Relaxed crystal structures

Rb2PbO3 (Cmc21), relaxed in HSE06:
{"group": "Cmc2_1", "cell": {"a": 10.997, "b": 7.424, "c": 6.037}, "sites": [["Rb", "8b", 0.162, 0.1409, 0], ["Pb", "4a", 0, 0.4079, 0.4701], ["O", "4a", 0, 0.1422, 0.3984], ["O", "8b", 0.1269, 0.5224, 0.2304]]}

Rb2Pb2O3 (R-3m), relaxed in HSE06:
{"group": "R-3m", "cell": {"a": 6.364, "c": 14.979}, "sites": [["Rb", "3a", 0, 0, 0], ["Rb", "3b", 0, 0, 0.5], ["Pb", "6c", 0, 0, 0.2591], ["O", "9e", 0.5, 0, 0]]}

Rb2Pb2O3 (R32), relaxed in HSE06:
{"group": "R32", "cell": {"a": 6.361, "c": 15.009}, "sites": [["Rb", "3a", 0, 0, 0], ["Rb", "3b", 0, 0, 0.5], ["Pb", "6c", 0, 0, 0.26], ["O", "9d", 0.4607, 0, 0]]}

RbKPb2O3 (R32), relaxed in r2SCAN:
{"group": "R32", "cell": {"a": 6.245, "c": 14.681}, "sites": [["K", "3a", 0, 0, 0], ["Rb", "3b", 0, 0, 0.5], ["Pb", "6c", 0, 0, 0.257], ["O", "9d", 0.4301, 0, 0]]}

K2Pb2O3 (R32), relaxed in HSE06:
{"group": "R32", "cell": {"a": 6.247, "c": 14.29}, "sites": [["K", "3a", 0, 0, 0], ["K", "3b", 0, 0, 0.5], ["Pb", "6c", 0, 0, 0.2558], ["O", "9d", 0.4327, 0, 0]]}

RbNaPb2O3 (R32), relaxed in r2SCAN:
{"group": "R32", "cell": {"a": 5.994, "c": 14.583}, "sites": [["Na", "3a", 0, 0, 0], ["Rb", "3b", 0, 0, 0.5], ["Pb", "6c", 0, 0, 0.2568], ["O", "9d", 0.3797, 0, 0]]}

RbKPb2O3 (R32), relaxed in HSE06:
{"group": "R32", "cell": {"a": 6.269, "c": 14.862}, "sites": [["K", "3a", 0, 0, 0], ["Rb", "3b", 0, 0, 0.5], ["Pb", "6c", 0, 0, 0.2594], ["O", "9d", 0.43, 0, 0]]}
